Relaxed point defects in CaBiMgTaO6 (Pc)

Each is one defect in a periodic cell, named by the atoms that it adds and removes. Nearby atoms may have rearranged, and its site needn't be the most stable one. Unless it was free, the lattice is the bulk crystal's, which may come from another functional.

Ta in place of one O atom (Bi8Ca8Mg8O47Ta9, charge +2, atomic moments summing to 0.7 μB), loosely relaxed in r2SCAN:
80
Lattice="-10.9417 0 -0.0144 -5.4542 5.685 7.849 5.4542 5.685 -7.849" pbc="T T T"
O 1.57 5.434 -6.365
O -3.959 5.431 -6.303
Ta -2.928 6.947 -5.809
O -1.214 5.941 -5.617
O -6.843 5.887 -5.401
Ca 2.57 4.432 -4.205
O 1.834 6.91 -4.101
Bi -0.324 7.371 -4.06
O -4.765 3.954 -3.998
O 0.317 4.151 -3.889
Ca -2.494 4.507 -3.93
O -3.028 6.906 -3.937
Bi -5.941 6.791 -3.399
Mg -8.597 7.603 -2.4
O -7.108 3.584 -2.294
O -0.975 6 -2.287
O -1.595 3.156 -2.246
Ta -5.102 4.045 -2.173
O -1.733 8.913 -2.246
O -7.368 9.15 -2.248
Ta -0.044 4.253 -1.968
Mg -2.754 7.094 -1.954
Ta -5.559 9.899 -1.959
Mg -2.732 1.405 -1.927
Mg -8.256 1.482 -1.932
O -3.676 5.25 -1.73
O -9.29 5.509 -1.738
O -4.549 8.291 -1.608
O -4.431 2.43 -1.524
O -9.829 2.739 -1.492
Ta -7.365 5.463 -1.371
O 0.943 8.436 -1.403
O -5.912 4.676 -0.237
Bi -8.374 9.728 -0.152
Bi -2.832 9.773 -0.073
O -6.043 10.11 -0.064
Ca -5.531 1.067 0.016
Ca 0.008 1.131 -0.048
O -0.487 4.484 0.003
Ca -0.028 6.816 -0.005
O -7.624 6.956 -0.044
O -0.654 10.239 -0.026
O -2.253 1.549 0.055
O -7.825 1.579 0.087
O -2.395 7.192 0.052
Bi -2.733 4.022 0.195
Ca -5.19 6.885 0.169
Bi -8.55 3.682 0.418
O -9.75 8.189 1.441
O -4.458 2.536 1.504
O -9.922 2.532 1.605
O -3.824 5.454 1.641
O -9.344 5.437 1.704
O -4.363 8.257 1.781
Ta -2.824 1.419 1.909
Mg -5.517 4.263 1.908
Ta -8.233 7.096 1.924
Mg -5.537 9.942 1.903
Ta -2.709 7.176 1.977
Mg -10.98 9.88 1.952
Mg -11.079 4.182 2.069
O -7.312 3.127 2.23
O -1.892 3.148 2.253
O -12.157 5.924 2.315
O -6.568 5.973 2.302
O -7.124 8.674 2.319
O -1.618 8.7 2.319
Ca -2.793 4.68 3.839
Bi -5.561 7.367 3.801
Ca -8.215 4.563 3.922
Bi -10.915 6.894 3.921
O -8.63 6.905 3.868
O -3.255 6.992 3.931
O -5.042 4.092 3.99
O -10.579 4.553 3.996
O -6.545 5.984 5.482
O -12.009 6.076 5.651
Ta -5.584 4.322 5.848
O -9.348 5.347 6.259
O -14.893 5.453 6.316

Ta in place of one O atom (Bi8Ca8Mg8O47Ta9, charge +4, atomic moments summing to 0.8 μB), loosely relaxed in r2SCAN:
80
Lattice="-10.9417 0 -0.0144 -5.4542 5.685 7.849 5.4542 5.685 -7.849" pbc="T T T"
Ta 3.489 5.176 -6.568
O -3.734 5.388 -6.286
O 1.594 5.501 -6.148
O -1.157 5.978 -5.524
Ca -2.58 4.528 -3.963
O -3.336 6.813 -3.991
Bi -0.286 7.343 -4.013
O 0.324 4.107 -3.878
Bi -5.486 7.236 -3.902
O -4.88 4.084 -3.822
O 2.13 6.969 -3.836
Ca -8.333 4.547 -3.652
O -6.536 5.89 -2.356
O -1.125 5.916 -2.415
O -7.082 3.144 -2.31
O -7.291 8.933 -2.284
O -1.761 8.888 -2.237
O -1.717 3.158 -2.125
Mg -8.222 1.493 -2.018
Ta -5.508 4.182 -1.953
Ta -0.057 4.286 -1.964
Mg -2.789 6.919 -2.041
Mg -8.299 7.143 -1.919
O -4.608 8.131 -1.814
O 1.084 2.71 -1.679
O -9.399 5.414 -1.565
O -3.885 5.339 -1.491
O -4.408 2.595 -1.438
O -9.965 8.427 -1.418
Bi -3.243 9.253 -0.528
Ca -10.763 1.264 -0.222
Bi -2.8 3.961 -0.172
Bi -8.24 9.702 -0.187
Ca -5.524 6.744 -0.061
O -5.941 10.096 -0.144
Ca -5.437 1.064 0.049
O -7.748 1.515 0
Bi -8.31 4.053 0.005
O -6.079 4.469 -0.027
O -0.578 4.488 -0.036
Ca -10.922 6.811 0.019
O -2.291 7.226 -0.019
O -7.778 7.271 0.033
O -0.51 10.359 0.061
O -2.113 1.321 0.357
O -4.379 8.218 1.489
O -9.863 2.501 1.561
O -9.238 5.384 1.57
O -3.827 5.456 1.593
O -4.559 2.53 1.65
O -9.909 8.07 1.714
Ta -8.273 1.406 1.853
Mg -10.992 4.272 1.93
Ta -2.861 7.039 1.867
Ta -8.185 7.097 1.923
Mg -5.5 9.926 1.936
Mg -5.574 4.272 1.971
Mg -10.574 9.834 2.065
Ta -2.917 1.804 2.238
O -12.065 6.169 2.262
O -1.734 9.224 2.292
O -7.196 2.997 2.43
O -1.793 3.28 2.43
O -6.618 5.972 2.361
O -7.144 8.687 2.37
O -3.283 7.058 3.814
Bi -10.921 7.389 3.801
O -10.53 4.048 3.883
Ca -8.233 4.55 3.856
O -8.759 6.882 3.879
Bi -5.569 7.376 3.908
O -5.077 4.16 4.006
Ca -2.824 4.714 3.976
O -12.113 5.943 5.361
O -6.536 5.997 5.562
Ta -11.142 4.352 5.675
Ta -5.515 4.301 5.859
Mg -8.263 7.042 5.863
O -9.44 5.343 6.09
O -14.829 5.431 6.192

Ta in place of one O atom (Bi8Ca8Mg8O47Ta9, charge +6, atomic moments summing to 0.7 μB), loosely relaxed in r2SCAN:
80
Lattice="-10.9417 0 -0.0144 -5.4542 5.685 7.849 5.4542 5.685 -7.849" pbc="T T T"
Ta 3.45 5.064 -6.629
O -3.83 5.444 -6.312
O 1.651 5.531 -6.225
O -1.173 5.978 -5.545
Ca -2.549 4.513 -3.976
O -3.316 6.827 -3.968
Bi -0.326 7.315 -4.002
O 0.301 4.095 -3.896
O 2.192 6.905 -3.88
O -4.835 4.071 -3.807
Bi -5.401 7.364 -3.84
Ca -8.364 4.483 -3.61
O -1.123 5.894 -2.439
O -7.061 3.133 -2.308
O -6.494 5.9 -2.337
O -7.283 8.936 -2.264
O -1.758 8.859 -2.287
O -1.723 3.133 -2.125
Mg -8.23 1.516 -2.028
Ta -5.514 4.199 -1.966
Ta -0.058 4.271 -1.951
Mg -2.766 6.858 -2.031
Mg -8.284 7.124 -1.944
O -4.619 8.095 -1.778
O 1.076 2.695 -1.713
O -9.399 5.405 -1.59
O -3.868 5.325 -1.466
O -4.389 2.59 -1.414
O 0.979 8.435 -1.432
Bi -3.222 9.203 -0.631
Ca -10.655 1.215 -0.214
Bi -2.813 3.954 -0.213
Bi -8.279 9.653 -0.187
O -5.953 10.127 -0.139
Ca -5.519 1.137 0.04
O -7.818 1.537 -0.001
Bi -8.309 4.074 0.001
O -6.085 4.444 -0.024
O -0.585 4.49 -0.047
Ca -5.554 6.727 -0.04
Ca -10.907 6.812 0
O -2.275 7.242 -0.043
O -7.806 7.261 0.014
O -0.571 10.28 0.054
O -1.817 1.279 0.742
O -4.319 8.269 1.428
O -3.856 5.442 1.549
O -9.891 2.512 1.625
O -9.248 5.374 1.58
O -4.543 2.565 1.674
O -9.912 8.066 1.691
Ta -2.889 6.995 1.837
Ta -8.297 1.419 1.86
Mg -11.011 4.292 1.937
Ta -8.19 7.084 1.913
Mg -5.514 9.916 1.914
Mg -5.596 4.286 1.967
Mg -10.533 9.809 2.097
O -12.079 6.182 2.24
Ta -2.932 1.907 2.258
O -6.622 5.978 2.348
O -7.142 8.677 2.348
O -7.183 2.981 2.431
O -12.559 9.33 2.391
O -1.851 3.367 2.511
Ca -8.252 4.54 3.818
O -8.793 6.866 3.845
O -3.289 7.1 3.778
Bi -10.943 7.415 3.773
O -10.537 3.97 3.929
Bi -5.584 7.394 3.928
O -5.079 4.176 3.976
Ca -2.842 4.769 4.03
O -12.126 5.972 5.363
O -6.57 5.984 5.607
Ta -11.173 4.404 5.73
Ta -5.513 4.303 5.802
Mg -8.309 7.057 5.751
O -9.431 5.339 6.088
O -14.847 5.422 6.181

Ta in place of one O atom (Bi8Ca8Mg8O47Ta9, charge -2, atomic moments summing to 0.8 μB), loosely relaxed in r2SCAN:
80
Lattice="-10.9417 0 -0.0144 -5.4542 5.685 7.849 5.4542 5.685 -7.849" pbc="T T T"
Ta 3.628 5.215 -6.521
O -3.476 5.282 -6.117
O 1.671 5.486 -6.091
Mg -0.051 4.31 -5.893
Ta -2.847 7.074 -5.92
O -0.985 6.128 -5.616
Bi -5.891 6.611 -4.551
O -2.836 7.047 -3.999
O 0.299 4.176 -3.852
Bi -0.39 7.382 -3.891
O -4.716 3.828 -3.801
Ca -2.563 4.572 -3.84
O 1.839 6.993 -3.78
Ca -8.326 4.367 -3.662
O -6.925 2.881 -2.513
O -6.808 5.551 -2.303
O -1.147 5.952 -2.287
O -1.59 3.093 -2.199
O -7.397 8.929 -2.227
O -1.823 9.046 -2.211
Ta -5.544 9.647 -2.123
Mg -8.207 1.432 -1.966
Ta -5.465 4.162 -2.024
Mg -2.974 7.023 -2.03
Mg -8.252 7.054 -1.952
O -4.912 7.835 -2.033
Mg -2.785 1.423 -1.89
Ta -0.033 4.319 -1.894
O -9.761 2.775 -1.681
O -3.906 5.31 -1.629
O -9.502 5.498 -1.49
O -4.432 2.542 -1.436
O 0.854 8.404 -1.435
Bi -3.25 9.569 -0.519
Ca -0.021 1.448 -0.26
Bi -8.207 9.682 -0.218
O -6.031 10.113 -0.109
O -7.692 1.571 0.026
O -5.925 4.403 -0.045
O -0.605 4.423 0.006
Ca -5.416 6.711 -0.022
Ca -0.081 6.808 0.018
O -7.657 7.293 0.012
O -2.436 7.323 -0.041
Ca -5.392 1.075 0.083
Bi -8.165 3.968 0.149
Bi -2.942 3.952 0.142
O -0.29 10.422 0.147
O -2.332 1.351 0.202
O -9.779 2.584 1.401
O -9.833 8.074 1.519
O -4.459 2.663 1.576
O -9.219 5.408 1.6
O -3.819 5.541 1.55
O -4.465 8.252 1.621
Ta -8.211 7.132 1.91
Ta -2.793 7.252 1.918
Mg -11.008 4.256 1.962
Mg -5.514 4.312 1.985
Mg -10.465 9.755 2.135
O -7.263 3.217 2.177
O -1.952 3.447 2.229
O -1.8 9.005 2.211
Ta -2.862 1.707 2.331
O -6.551 6.02 2.256
O -12.098 6.199 2.272
O -7.156 8.754 2.391
Ca -8.21 4.592 3.817
O -3.332 7.067 3.83
O -10.518 4.289 3.886
O -8.525 6.915 3.859
Bi -5.663 7.455 3.86
O -5.1 4.24 4.035
Ca -2.779 4.744 3.98
Bi -10.913 7.012 4.189
O -12.198 5.782 5.431
O -6.531 6.045 5.637
Ta -5.509 4.361 5.914
O -9.569 5.536 5.995
O -14.846 5.477 6.194

Ta in place of one O atom (Bi8Ca8Mg8O47Ta9, charge -4, atomic moments summing to 0.8 μB), loosely relaxed in r2SCAN:
80
Lattice="-10.9417 0 -0.0144 -5.4542 5.685 7.849 5.4542 5.685 -7.849" pbc="T T T"
Ta 3.521 5.182 -6.553
O -3.529 5.282 -6.138
O 1.584 5.573 -6.088
Mg -0.048 4.321 -5.937
Ta -2.842 7.048 -5.915
O -1.039 6.097 -5.668
Ta 2.638 7.329 -5.491
Bi -5.863 6.606 -4.586
O -2.811 7.02 -3.999
O 0.305 4.167 -3.855
Bi -0.354 7.356 -3.868
O -4.73 3.789 -3.812
Ca -2.585 4.575 -3.821
O 1.922 6.96 -3.736
Ca -8.327 4.427 -3.619
O -6.925 2.898 -2.464
O -1.587 8.779 -2.37
O -1.136 5.934 -2.266
O -1.603 3.107 -2.196
O -6.835 5.562 -2.241
O -7.392 8.917 -2.224
Ta -5.548 9.681 -2.121
Ta -5.443 4.223 -2.028
Mg -2.986 7.068 -2.033
Mg -2.77 1.468 -1.884
Ta -0.042 4.28 -1.865
Mg -8.243 7.061 -1.916
O -4.953 7.849 -1.924
O -9.778 2.74 -1.667
O -3.907 5.354 -1.68
O -9.493 5.474 -1.497
O -4.408 2.64 -1.4
O 0.953 8.387 -1.411
Bi -3.193 9.734 -0.76
Ca 0.02 1.34 -0.226
Bi -8.213 9.674 -0.243
O -6.028 10.103 -0.113
O -7.7 1.571 0.009
O -5.916 4.427 -0.034
O -0.559 4.436 0.017
Ca -5.412 6.741 0.006
Ca -0.094 6.813 -0.025
O -7.659 7.303 0.043
O -2.493 7.4 -0.049
Ca -5.386 1.123 0.125
Bi -8.151 3.947 0.136
O -0.287 10.343 0.127
O -2.301 1.38 0.177
Bi -2.941 3.925 0.227
O -9.764 2.584 1.385
O -9.859 8.056 1.523
O -4.402 2.713 1.557
O -9.207 5.395 1.606
O -3.837 5.565 1.55
O -4.573 8.174 1.771
Ta -8.241 7.126 1.928
Ta -2.76 7.268 1.9
Mg -10.983 4.244 1.972
Mg -5.503 4.312 1.991
Mg -10.517 9.751 2.106
O -7.246 3.204 2.173
O -1.926 3.477 2.208
O -12.112 6.212 2.204
O -1.856 9.02 2.231
O -6.576 6.002 2.27
O -7.185 8.756 2.411
Bi -5.568 7.502 3.734
Ca -8.126 4.576 3.829
O -3.295 7.061 3.831
O -10.45 4.298 3.903
Ca -2.802 4.715 3.942
O -8.546 6.902 3.875
O -5.062 4.213 4.02
Bi -10.889 7.02 4.303
O -12.282 5.73 5.374
O -6.633 5.906 5.638
Ta -5.509 4.326 5.922
Mg -13.671 7.106 5.862
O -9.82 5.814 6.03
O -14.868 5.489 6.187

Ta in place of one Ca atom (Bi8Ca7Mg8O48Ta9, charge +3), loosely relaxed in r2SCAN:
80
Lattice="-10.9417 0 -0.0144 -5.4542 5.685 7.849 5.4542 5.685 -7.849" pbc="T T T"
O -4.104 5.609 -6.529
O 1.67 5.483 -6.394
Mg -5.567 4.252 -5.87
O -1.252 5.945 -5.524
O -6.698 5.914 -5.337
O -3.382 6.832 -4.035
O 2.154 6.894 -3.967
Bi -0.014 7.38 -3.994
O -5.008 4.148 -3.854
Ca -8.171 4.546 -3.904
Ca -2.715 4.532 -3.901
Bi -5.572 7.257 -3.88
O 0.483 4.078 -3.838
O -1.066 5.939 -2.414
O -7.159 3.183 -2.259
O -1.687 3.198 -2.292
O -6.519 5.955 -2.307
O -1.684 8.873 -2.276
O -7.219 8.943 -2.229
Mg -8.234 1.424 -1.979
Mg -2.747 1.451 -2.004
Ta -5.498 4.196 -1.976
Ta -0.112 4.291 -1.983
Mg -8.259 7.088 -1.965
Mg -2.783 7.112 -1.963
O -9.346 5.309 -1.596
O -4.472 8.32 -1.616
O 0.989 8.365 -1.555
O -4.408 2.64 -1.482
O -3.876 5.381 -1.534
O 0.787 2.41 -1.32
O -0.615 4.569 -0.054
Bi -8.158 9.593 -0.136
Bi -2.881 9.744 -0.058
O -5.997 10.124 -0.052
Ta -10.703 1.023 -0.009
Ca -5.452 1.093 -0.032
O -7.749 1.536 0.034
Bi -8.257 4.068 -0.027
Bi -2.835 4.105 -0.023
O -6.064 4.492 -0.025
Ca -10.896 6.818 0.005
Ca -5.466 6.819 -0.043
O -2.265 7.224 0.049
O -7.79 7.31 0.021
O -0.632 10.401 -0.04
O -1.672 1.473 0.121
O -10.058 2.349 1.357
O -9.272 5.426 1.536
O -4.373 2.443 1.63
O -3.796 5.409 1.555
O -4.413 8.182 1.635
O -9.92 8.19 1.657
Ta -8.198 1.412 1.909
Mg -10.997 4.242 1.916
Mg -5.504 4.282 1.946
Ta -2.776 7.138 1.911
Ta -2.697 1.437 1.968
Ta -8.266 7.144 1.952
Mg -5.5 9.929 1.959
O -7.294 3.063 2.34
O -6.636 6.003 2.332
O -7.227 8.777 2.317
O -1.72 3.046 2.384
O -12.11 5.973 2.361
O -1.714 8.712 2.404
Ca -13.598 4.582 3.83
Bi -11.051 7.335 3.819
Bi -5.536 7.332 3.841
O -10.483 4.133 3.932
Ca -8.183 4.615 3.905
O -8.793 6.916 3.867
O -3.34 6.866 3.899
O -4.985 4.108 3.973
O -6.583 5.922 5.389
O -12.028 5.937 5.476
Ta -10.954 4.275 5.801
Ta -5.559 4.258 5.825
O -9.345 5.419 6.29
O -15.033 5.576 6.464

Ta in place of one Ca atom (Bi8Ca7Mg8O48Ta9, charge +2, atomic moments summing to 0.8 μB), loosely relaxed in r2SCAN:
80
Lattice="-10.9417 0 -0.0144 -5.4542 5.685 7.849 5.4542 5.685 -7.849" pbc="T T T"
O -4.07 5.584 -6.527
O 1.672 5.515 -6.413
O -1.265 5.926 -5.527
O -6.663 5.964 -5.436
Bi 0.043 7.418 -4.105
O -3.403 6.828 -4.036
O 2.189 6.961 -4.004
O -5.041 4.145 -3.873
Ca -2.731 4.532 -3.879
Ca -8.156 4.613 -3.932
Bi -5.611 7.245 -3.92
O 0.51 4.085 -3.84
O -1.143 5.863 -2.363
O -7.193 3.206 -2.26
O -1.666 3.157 -2.318
O -6.575 5.95 -2.349
O -1.706 8.879 -2.223
O -7.218 8.957 -2.222
Mg -8.234 1.437 -1.978
Mg -2.725 1.441 -1.983
Ta -5.501 4.213 -1.976
Ta -0.121 4.299 -1.988
Mg -8.269 7.104 -1.979
Mg -2.797 7.092 -1.962
O -9.36 5.348 -1.607
O -3.964 5.405 -1.57
O -4.467 8.328 -1.587
O -4.431 2.635 -1.523
O 1.016 8.384 -1.498
O 0.82 2.389 -1.34
Bi -8.283 4.058 -0.064
Bi -8.196 9.603 -0.14
Bi -2.865 9.744 -0.05
Ta -10.675 1.013 -0.01
Ca -5.46 1.099 -0.043
O -1.613 1.431 0.048
O -7.745 1.55 0.041
Bi -2.776 4.082 0.022
O -6.091 4.496 -0.028
O -0.518 4.499 -0.027
Ca -10.903 6.795 0.015
Ca -5.452 6.809 -0.045
O -7.768 7.302 0.03
O -6 10.13 -0.048
O -0.604 10.375 -0.041
O -2.276 7.21 0.056
O -10.043 2.332 1.379
O -9.257 5.425 1.549
O -3.799 5.388 1.587
O -9.904 8.195 1.641
O -4.425 8.166 1.646
O -4.563 2.4 1.77
Ta -8.198 1.413 1.924
Ta -2.707 1.516 1.856
Mg -10.963 4.245 1.938
Mg -5.527 4.294 1.949
Ta -2.776 7.133 1.923
Ta -8.258 7.142 1.951
Mg -11.017 9.935 1.966
Mg -5.503 9.93 1.957
O -7.307 3.063 2.368
O -1.705 3.085 2.38
O -12.096 5.982 2.359
O -6.638 6.003 2.355
O -1.734 8.733 2.378
O -7.21 8.757 2.36
Ca -13.601 4.581 3.841
Bi -11.04 7.34 3.847
O -10.475 4.14 3.947
Ca -8.182 4.62 3.92
O -8.806 6.912 3.875
O -3.322 6.861 3.904
Bi -5.531 7.356 3.861
O -4.989 4.079 3.984
O -6.574 5.897 5.373
O -12.009 5.954 5.492
Ta -5.567 4.238 5.837
Ta -10.945 4.266 5.821
O -9.333 5.417 6.294
O -15.009 5.553 6.455

Ta in place of one Mg atom (Bi8Ca8Mg7O48Ta9, charge +3), loosely relaxed in r2SCAN:
80
Lattice="-10.9417 0 -0.0144 -5.4542 5.685 7.849 5.4542 5.685 -7.849" pbc="T T T"
O 1.644 5.403 -6.254
O -3.844 5.432 -6.249
Mg -0.072 4.274 -5.898
O -6.677 5.965 -5.511
O -1.199 5.983 -5.506
Bi -5.51 7.412 -4.151
Ca 2.738 4.51 -4.016
Ca -2.759 4.576 -3.974
O -3.294 6.914 -3.968
Bi -0.185 7.357 -3.962
O 0.423 4.142 -3.869
O -5.083 4.186 -3.87
O 2.158 6.897 -3.878
O -1.097 5.963 -2.359
O -7.207 3.214 -2.271
O -1.73 3.205 -2.299
O -6.688 5.968 -2.305
O -7.185 8.764 -2.322
O -1.643 8.843 -2.305
Mg -8.294 1.423 -1.978
Mg -2.801 1.431 -1.98
Ta -5.516 4.201 -1.994
Ta -0.133 4.227 -2.002
Ta -8.25 7.13 -1.975
Mg -2.819 7.113 -1.964
O -4.501 2.619 -1.575
O -9.376 5.476 -1.575
O 1.064 8.246 -1.614
O 0.996 2.698 -1.504
O -3.962 5.401 -1.543
O -4.48 8.347 -1.509
Bi -8.273 3.99 -0.1
O -6.118 10.2 -0.064
Ca -10.903 1.117 -0.018
Ca -5.475 1.13 0.003
O -2.281 1.522 0.026
O -7.796 1.566 0.045
Bi -2.847 4.072 -0.034
O -6.075 4.461 -0.043
O -0.627 4.525 -0.043
Ca -5.418 6.769 0.016
Ca -0.058 6.832 -0.001
O -7.782 7.183 -0.035
O -2.346 7.265 0.048
Bi -2.777 9.695 -0.032
O -0.56 10.112 -0.05
Bi -8.341 9.822 0.082
O -9.291 5.42 1.537
O -3.806 5.407 1.556
O -9.884 8.186 1.598
O -9.942 2.452 1.713
O -4.414 2.469 1.653
O -4.466 8.148 1.709
Ta -2.778 1.418 1.861
Ta -8.22 1.459 1.941
Mg -10.996 4.279 1.929
Ta -2.793 7.111 1.94
Mg -5.51 4.253 1.962
Ta -8.309 7.09 1.968
Mg -11.007 9.933 1.966
O -6.637 5.999 2.324
O -7.227 8.73 2.302
O -1.73 8.716 2.342
O -1.716 3.01 2.385
O -7.183 3.05 2.385
O -12.115 5.981 2.36
Bi -5.538 7.397 3.768
Ca -8.198 4.546 3.903
Ca -13.624 4.571 3.878
O -8.818 6.869 3.861
O -3.334 6.888 3.885
Bi -11.082 7.299 3.885
O -10.52 4.097 3.972
O -4.982 4.124 3.973
O -12.056 5.911 5.435
O -6.571 5.924 5.468
Ta -5.538 4.339 5.81
Ta -10.928 4.267 5.883
O -14.85 5.385 6.317
O -9.385 5.386 6.267

Ta in place of one Mg atom (Bi8Ca8Mg7O48Ta9, charge +2, atomic moments summing to 0.8 μB), loosely relaxed in r2SCAN:
80
Lattice="-10.9417 0 -0.0144 -5.4542 5.685 7.849 5.4542 5.685 -7.849" pbc="T T T"
O -3.839 5.46 -6.263
O 1.614 5.446 -6.186
O -1.23 5.931 -5.564
O -6.646 5.961 -5.588
Bi -5.609 7.419 -4.201
Ca 2.728 4.522 -4.018
O -3.34 6.945 -3.959
O 0.414 4.102 -3.863
O -5.056 4.199 -3.88
Ca -2.754 4.558 -3.94
O 2.438 6.975 -3.886
Bi -0.212 7.129 -3.946
O -1.199 5.91 -2.376
O -7.15 3.155 -2.35
O -1.71 3.188 -2.291
O -7.195 8.807 -2.264
O -6.672 5.933 -2.236
O -1.751 8.933 -2.165
Mg -8.301 1.431 -1.961
Mg -2.787 1.428 -1.977
Ta -5.517 4.212 -2.014
Ta -0.096 4.192 -1.962
Ta -8.249 7.113 -1.977
Mg -2.85 7.104 -1.961
Ta -5.482 9.932 -1.951
O -9.432 5.529 -1.655
O -4.484 2.619 -1.593
O 1.058 8.243 -1.634
O 0.975 2.652 -1.527
O -3.964 5.396 -1.529
O -4.482 8.345 -1.474
Bi -2.702 9.655 -0.127
O -6.102 10.214 -0.051
Ca -10.896 1.08 0.011
Ca -5.494 1.14 -0.027
O -2.272 1.507 0.014
Bi -2.855 4.043 -0.022
O -6.039 4.416 -0.037
O -0.617 4.539 -0.047
Ca -5.427 6.747 0.036
Ca -0.029 6.836 0.002
O -7.767 7.193 -0.027
O -0.509 10.084 -0.045
O -7.812 1.608 0.056
Bi -8.196 3.971 0.059
O -2.328 7.291 0.057
Bi -8.338 9.824 0.09
O -3.8 5.412 1.544
O -9.32 5.454 1.548
O -4.393 2.508 1.59
O -9.856 8.219 1.571
O -9.979 2.443 1.724
O -4.467 8.136 1.727
Ta -2.805 1.401 1.846
Mg -11.004 4.292 1.927
Mg -5.508 9.94 1.935
Ta -8.219 1.479 2.019
Mg -5.506 4.241 1.973
Ta -8.301 7.106 1.971
Ta -2.79 7.117 1.961
Mg -10.991 9.929 1.964
O -7.371 3.26 2.12
O -1.708 3.043 2.34
O -6.628 6.015 2.292
O -7.219 8.741 2.325
O -12.129 5.978 2.377
O -1.709 8.701 2.376
Bi -5.539 7.395 3.772
Ca -13.636 4.55 3.879
Ca -8.205 4.562 3.916
O -8.792 6.886 3.863
O -3.332 6.878 3.895
Bi -11.114 7.304 3.933
O -10.531 4.101 3.978
O -5.02 4.132 3.957
O -12.054 5.925 5.463
O -6.563 5.915 5.481
Ta -5.518 4.32 5.788
O -9.388 5.387 6.243
O -14.848 5.376 6.304

Ta in place of one Bi atom (Bi7Ca8Mg8O48Ta9, charge +2), loosely relaxed in r2SCAN:
80
Lattice="-10.9417 0 -0.0144 -5.4542 5.685 7.849 5.4542 5.685 -7.849" pbc="T T T"
O -3.86 5.416 -6.288
O 1.648 5.423 -6.238
Mg -5.561 4.293 -5.856
O -1.316 5.99 -5.41
O -6.524 6.138 -5.291
Ca 2.653 4.528 -3.956
Ca -2.775 4.577 -3.965
O 2.103 6.852 -3.953
O -3.941 6.971 -4.023
Bi -0.153 7.309 -3.955
Ta -5.831 7.474 -3.956
O -5.035 4.031 -3.88
O 0.358 4.169 -3.886
O -6.381 6.127 -2.597
O -6.973 8.618 -2.55
O -1.206 5.968 -2.424
O -1.76 3.213 -2.261
O -7.221 3.285 -2.274
O -1.727 8.893 -2.243
Ta -5.528 4.225 -2.006
Ta -0.125 4.262 -2.008
Mg -8.303 7.121 -1.976
Ta -5.501 9.919 -1.979
Mg -2.877 7.122 -1.94
O 0.973 2.683 -1.584
O -9.441 5.424 -1.589
O -3.907 5.379 -1.574
O -4.522 2.639 -1.532
O 1.021 8.359 -1.548
O -4.432 8.353 -1.413
Ca -0.013 1.138 -0.093
Bi -8.382 4.067 -0.106
Bi -2.865 4.071 -0.09
O -6.102 4.545 -0.092
O -0.657 4.533 -0.055
Bi -2.772 9.622 -0.112
O -6.126 10.143 -0.075
Ca -5.475 1.103 -0.021
Ca -5.457 6.823 0.022
Ca 0.005 6.828 -0.02
O -7.778 7.192 0.018
Bi -8.4 9.748 0.038
O -0.576 10.172 -0.009
O -7.759 1.536 0.051
O -2.286 1.528 0.094
O -2.293 7.286 0.064
O -9.883 2.578 1.432
O -3.826 5.428 1.537
O -9.319 5.413 1.559
O -4.386 2.526 1.651
O -9.934 8.149 1.66
O -4.449 8.157 1.704
Ta -2.853 1.406 1.936
Ta -8.353 1.485 1.874
Mg -10.992 4.243 1.932
Ta -8.255 7.095 1.897
Mg -5.543 4.271 1.962
Ta -2.799 7.111 1.955
Mg -5.567 9.928 1.959
O -7.254 8.74 2.331
O -12.134 5.943 2.37
O -6.653 5.977 2.37
O -1.745 8.741 2.381
O -7.239 2.989 2.458
O -12.51 2.895 2.583
Bi -10.991 7.377 3.778
Ca -13.636 4.555 3.914
Ca -8.2 4.567 3.916
O -8.811 6.865 3.867
O -3.345 6.87 3.899
Bi -5.559 7.339 3.862
O -10.454 3.792 3.963
O -5.03 4.155 3.976
O -12.052 5.825 5.422
O -6.536 5.969 5.513
Ta -5.503 4.269 5.841
Mg -13.72 7.109 5.86
Mg -8.257 7.11 5.873
O -9.393 5.372 6.2
O -14.841 5.399 6.304
